Relaxed crystal structures

HfZnAs2 (I-42d), relaxed in r2SCAN+rVV10:
{"group": "I-42d", "cell": {"a": 5.837, "c": 11.697}, "sites": [["Zn", "4a", 0, 0, 0], ["Hf", "4b", 0, 0, 0.5], ["As", "8d", 0.2363, 0.25, 0.125]]}

HfZnGa11As13 (P1), relaxed in r2SCAN+rVV10:
{"group": "P1", "cell": {"a": 8.98, "b": 8.974, "c": 8.993, "alpha": 107.42, "beta": 107.45, "gamma": 107.58}, "sites": [["Hf", "1a", 0.0018, 0.0011, 0.0015], ["Zn", "1a", 0.3849, 0.4642, 0.153], ["Ga", "1a", 0.7668, 0.9252, 0.3158], ["Ga", "1a", 0.1536, 0.3866, 0.4669], ["Ga", "1a", 0.5359, 0.842, 0.6115], ["Ga", "1a", 0.9262, 0.316, 0.769], ["Ga", "1a", 0.3105, 0.7659, 0.9266], ["Ga", "1a", 0.6877, 0.2336, 0.0764], ["Ga", "1a", 0.0771, 0.688, 0.2283], ["Ga", "1a", 0.4639, 0.1527, 0.3861], ["Ga", "1a", 0.8426, 0.6152, 0.5323], ["Ga", "1a", 0.2372, 0.0802, 0.6895], ["Ga", "1a", 0.6102, 0.529, 0.842], ["As", "1a", 0.2596, 0.2601, 0.2628], ["As", "1a", 0.6314, 0.7098, 0.4028], ["As", "1a", 0.0205, 0.1741, 0.5605], ["As", "1a", 0.4058, 0.635, 0.7143], ["As", "1a", 0.7809, 0.102, 0.8601], ["As", "1a", 0.174, 0.5571, 0.0205], ["As", "1a", 0.5586, 0.0202, 0.1735], ["As", "1a", 0.9419, 0.4792, 0.3261], ["As", "1a", 0.3263, 0.9389, 0.4772], ["As", "1a", 0.7123, 0.4055, 0.6322], ["As", "1a", 0.103, 0.8608, 0.7798], ["As", "1a", 0.4771, 0.3266, 0.9434], ["As", "1a", 0.8565, 0.7797, 0.1009]]}

LiMg2CoAs2 (P-4m2), relaxed in r2SCAN+rVV10:
{"group": "P-4m2", "cell": {"a": 4.341, "c": 5.883}, "sites": [["Co", "1a", 0, 0, 0], ["Mg", "1c", 0.5, 0.5, 0.5], ["Li", "1b", 0.5, 0.5, 0], ["Mg", "1d", 0, 0, 0.5], ["As", "2g", 0, 0.5, 0.238]]}

Li2MgNiAs2 (I-42d), relaxed in r2SCAN+rVV10:
{"group": "I-42d", "cell": {"a": 5.913, "c": 11.833}, "sites": [["Ni", "4a", 0, 0, 0], ["Mg", "4b", 0, 0, 0.5], ["Li", "8c", 0, 0, 0.2504], ["As", "8d", 0.2246, 0.25, 0.125]]}

Ca6Ni2Zn3As6 (P-62m), relaxed in r2SCAN+rVV10:
{"group": "P-62m", "cell": {"a": 7.161, "c": 8.137}, "sites": [["Ca", "6i", 0.6722, 0, 0.2177], ["Zn", "3g", 0.3346, 0, 0.5], ["Ni", "2c", "1/3", "2/3", 0], ["As", "3f", 0.343, 0, 0], ["As", "1b", 0, 0, 0.5], ["As", "2d", "1/3", "2/3", 0.5]]}

ScAl13As14 (R3), relaxed in r2SCAN+rVV10:
{"group": "R3", "cell": {"a": 10.656, "c": 19.73}, "sites": [["Sc", "3a", 0, 0, 0.0004], ["Al", "3a", 0, 0, 0.4999], ["Al", "9b", 0.1426, 0.4317, -0.0006], ["Al", "9b", 0.8559, 0.5685, 0.0008], ["Al", "9b", 0.1411, 0.4257, 0.499], ["Al", "9b", 0.8588, 0.5732, 0.5016], ["As", "3a", 0, 0, 0.1322], ["As", "3a", 0, 0, 0.625], ["As", "9b", 0.1445, 0.4288, 0.1241], ["As", "9b", 0.8565, 0.5712, 0.1256], ["As", "9b", 0.1331, 0.4157, 0.623], ["As", "9b", 0.8603, 0.5719, 0.626]]}

TiZnAl5As7 (P1), relaxed in r2SCAN+rVV10:
{"group": "P1", "cell": {"a": 6.927, "b": 6.962, "c": 6.971, "alpha": 99.7, "beta": 99.53, "gamma": 99.6}, "sites": [["Ti", "1a", 0, 0, 0], ["Zn", "1a", 0.5747, 0.2883, 0.1389], ["Al", "1a", 0.1409, 0.5714, 0.2895], ["Al", "1a", 0.7156, 0.852, 0.4266], ["Al", "1a", 0.2887, 0.1445, 0.5699], ["Al", "1a", 0.8519, 0.4327, 0.7097], ["Al", "1a", 0.4342, 0.7101, 0.8516], ["As", "1a", 0.2489, 0.2495, 0.2484], ["As", "1a", 0.8204, 0.5342, 0.3912], ["As", "1a", 0.3939, 0.8227, 0.5341], ["As", "1a", 0.9632, 0.1101, 0.677], ["As", "1a", 0.535, 0.3902, 0.8194], ["As", "1a", 0.1109, 0.6763, 0.9647], ["As", "1a", 0.6789, 0.9615, 0.1069]]}

TiZnAl17As19 (P1), relaxed in r2SCAN+rVV10:
{"group": "P1", "cell": {"a": 10.612, "b": 10.595, "c": 10.608, "alpha": 110.85, "beta": 111, "gamma": 110.88}, "sites": [["Ti", "1a", -0.0001, -0.0018, 0.0004], ["Zn", "1a", 0.106, 0.738, 0.163], ["Al", "1a", 0.0535, 0.3696, 0.5807], ["Al", "1a", 0.4745, 0.3145, 0.2087], ["Al", "1a", 0.1593, 0.1043, 0.7362], ["Al", "1a", 0.2083, 0.4752, 0.3131], ["Al", "1a", 0.2636, 0.8433, 0.8938], ["Al", "1a", 0.3183, 0.2086, 0.4783], ["Al", "1a", 0.3664, 0.5777, 0.054], ["Al", "1a", 0.4217, 0.9495, 0.6304], ["Al", "1a", 0.5234, 0.6818, 0.7875], ["Al", "1a", 0.5783, 0.0545, 0.3723], ["Al", "1a", 0.6333, 0.4228, 0.9514], ["Al", "1a", 0.6797, 0.7847, 0.5227], ["Al", "1a", 0.7376, 0.1611, 0.1073], ["Al", "1a", 0.7878, 0.526, 0.6842], ["Al", "1a", 0.8416, 0.8907, 0.2665], ["Al", "1a", 0.8971, 0.2676, 0.8466], ["Al", "1a", 0.9453, 0.6313, 0.4186], ["As", "1a", 0.2517, 0.2508, 0.2532], ["As", "1a", 0.303, 0.6192, 0.831], ["As", "1a", 0.3553, 0.9868, 0.4079], ["As", "1a", 0.4066, 0.3541, 0.9859], ["As", "1a", 0.459, 0.7233, 0.5656], ["As", "1a", 0.5135, 0.091, 0.1458], ["As", "1a", 0.5662, 0.4613, 0.7262], ["As", "1a", 0.6168, 0.8298, 0.3032], ["As", "1a", 0.6714, 0.1975, 0.8826], ["As", "1a", 0.7223, 0.5636, 0.4598], ["As", "1a", 0.7748, 0.9333, 0.0413], ["As", "1a", 0.8307, 0.3041, 0.6206], ["As", "1a", 0.8812, 0.6704, 0.1972], ["As", "1a", 0.9321, 0.0376, 0.774], ["As", "1a", 0.9876, 0.4088, 0.3569], ["As", "1a", 0.0395, 0.7766, 0.9337], ["As", "1a", 0.0913, 0.1446, 0.5133], ["As", "1a", 0.1446, 0.5149, 0.0921], ["As", "1a", 0.1972, 0.8803, 0.6691]]}
